Relaxed structures: Fm-3m LiF(100) on P-4m2 AlGaAs2(001) [zincblende (100)]

4 cells of LiF(100) on 2 of AlGaAs2(001), with [01-1] along [110]; the film is strained by +0.7% and +0.7% in the plane and −0.3% along its normal. The learned potential PET-MAD placed the film on the substrate, for up to three pairs of terminations. DFT then relaxed up to 6 Å on each side of the interface, with the rest of the substrate held and the rest of the film rigid, and the same atoms of each slab alone.

The interface (8 Al, 16 As, 36 F, 8 Ga and 36 Li atoms), relaxed in r2SCAN+rVV10:
104
Lattice="3.9959 3.9959 0 -3.9959 3.9959 0 0 0 53.76" pbc="T T F"
Ga 0 0 7.457
As -0.003 2.283 7.505
As 0 5.709 7.509
Al -1.999 5.991 9
Al 1.997 5.99 9.002
As -2.003 3.994 10.438
As 2.004 3.992 10.438
Ga 0 0 11.851
Ga 0 3.996 11.851
As 0 1.998 13.272
As 0 5.994 13.272
Al -1.998 1.998 14.687
Al 1.998 1.998 14.687
As -1.998 3.996 16.102
As 1.998 3.996 16.102
Ga 0 0 17.523
Ga 0 3.996 17.523
As 0 1.998 18.944
As 0 5.994 18.944
Al -1.998 1.998 20.359
Al 1.998 1.998 20.359
As -1.998 3.996 21.774
As 1.998 3.996 21.774
Ga 0 3.995 23.189
Ga 0 7.991 23.198
As 0 2.004 24.609
As 0 5.986 24.608
Al -1.997 5.992 26.031
Al 1.998 5.992 26.031
As -2.268 3.994 27.519
As 2.269 3.994 27.518
Ga 0.001 3.991 27.965
F 0.003 3.983 30.169
Li -2.063 3.979 30.434
Li 2.07 3.981 30.431
Li 0.004 1.911 30.529
F -1.995 5.979 30.517
Li 0.003 6.047 30.531
F 2.002 5.979 30.517
F 0.003 7.976 30.576
Li -1.995 5.978 32.443
Li 2.001 5.978 32.444
F 0.004 2.006 32.47
F -1.969 3.98 32.463
Li 0.003 3.979 32.519
F 1.976 3.98 32.464
F 0.003 5.954 32.471
Li 0.001 7.975 32.48
Li -1.995 3.978 34.445
Li 2.001 3.977 34.446
F -1.995 5.977 34.449
F 2.002 5.977 34.449
F 0.003 7.975 34.443
Li 0.003 1.98 34.451
F 0.004 3.979 34.455
Li 0.003 5.976 34.451
F 0.003 1.98 36.424
F -1.994 3.978 36.424
Li 0.004 3.978 36.424
F 2.002 3.978 36.424
Li -1.994 5.976 36.424
F 0.003 5.976 36.424
Li 2.002 5.976 36.424
Li 0.003 7.974 36.424
Li 0.003 1.98 38.402
Li -1.994 3.978 38.402
F 0.004 3.978 38.402
Li 2.002 3.978 38.402
F -1.994 5.976 38.402
Li 0.003 5.976 38.402
F 2.002 5.976 38.402
F 0.003 7.974 38.402
F 0.003 1.98 40.38
F -1.994 3.978 40.38
Li 0.004 3.978 40.38
F 2.002 3.978 40.38
Li -1.994 5.976 40.38
F 0.003 5.976 40.38
Li 2.002 5.976 40.38
Li 0.003 7.974 40.38
Li 0.003 1.98 42.358
Li -1.994 3.978 42.358
F 0.004 3.978 42.358
Li 2.002 3.978 42.358
F -1.994 5.976 42.358
Li 0.003 5.976 42.358
F 2.002 5.976 42.358
F 0.003 7.974 42.358
F 0.005 1.98 44.337
F -1.993 3.978 44.337
Li 0.009 3.979 44.349
F 2.003 3.977 44.337
Li -1.989 5.977 44.349
F 0.005 5.976 44.337
Li 2.007 5.977 44.349
Li 0.009 7.975 44.349
Li 0.006 1.978 46.274
Li -1.992 3.976 46.274
Li 2.004 3.976 46.274
Li 0.006 5.974 46.274
F 0.006 3.978 46.355
F -1.992 5.976 46.355
F 2.004 5.976 46.355
F 0.006 7.974 46.355

The strained slab of Fm-3m LiF(100) alone (36 F and 36 Li atoms), relaxed in r2SCAN+rVV10:
72
Lattice="3.9959 3.9959 0 -3.9959 3.9959 0 0 0 30.24" pbc="T T F"
Li 0.006 1.975 7.241
Li -1.992 3.974 7.239
F 0.006 3.976 7.18
Li 2.005 3.973 7.239
F -1.992 5.974 7.18
Li 0.007 5.971 7.24
F 2.004 5.973 7.18
F 0.006 7.971 7.18
F 0.006 1.978 9.183
F -1.992 3.976 9.183
Li 0.005 3.975 9.169
F 2.004 3.976 9.183
Li -1.993 5.973 9.171
F 0.005 5.974 9.183
Li 2.004 5.973 9.172
Li 0.006 7.97 9.172
Li 0.005 1.978 11.163
Li -1.993 3.976 11.163
F 0.005 3.977 11.162
Li 2.001 3.976 11.162
F -1.993 5.975 11.162
Li 0.003 5.973 11.162
F 2.003 5.974 11.162
F 0.006 7.973 11.162
F 0.004 1.98 13.144
F -1.994 3.978 13.144
Li 0.004 3.978 13.144
F 2.002 3.978 13.144
Li -1.993 5.976 13.144
F 0.004 5.976 13.144
Li 2.002 5.976 13.144
Li 0.004 7.974 13.144
Li 0.004 1.98 15.122
Li -1.994 3.978 15.122
F 0.004 3.978 15.122
Li 2.002 3.978 15.122
F -1.993 5.976 15.122
Li 0.004 5.976 15.122
F 2.002 5.976 15.122
F 0.004 7.974 15.122
F 0.004 1.98 17.1
F -1.994 3.978 17.1
Li 0.004 3.978 17.1
F 2.002 3.978 17.1
Li -1.993 5.976 17.1
F 0.004 5.976 17.1
Li 2.002 5.976 17.1
Li 0.004 7.974 17.1
Li 0.004 1.98 19.078
Li -1.994 3.978 19.078
F 0.004 3.978 19.078
Li 2.002 3.978 19.078
F -1.993 5.976 19.078
Li 0.004 5.976 19.078
F 2.002 5.976 19.078
F 0.004 7.974 19.078
F 0.006 1.98 21.057
F -1.992 3.977 21.057
Li 0.01 3.979 21.069
F 2.004 3.977 21.057
Li -1.988 5.977 21.069
F 0.006 5.975 21.057
Li 2.008 5.977 21.069
Li 0.01 7.975 21.069
Li 0.007 1.978 22.994
Li -1.991 3.976 22.994
Li 2.005 3.976 22.994
Li 0.007 5.974 22.994
F 0.007 3.978 23.075
F -1.991 5.976 23.075
F 2.005 5.976 23.075
F 0.007 7.974 23.075
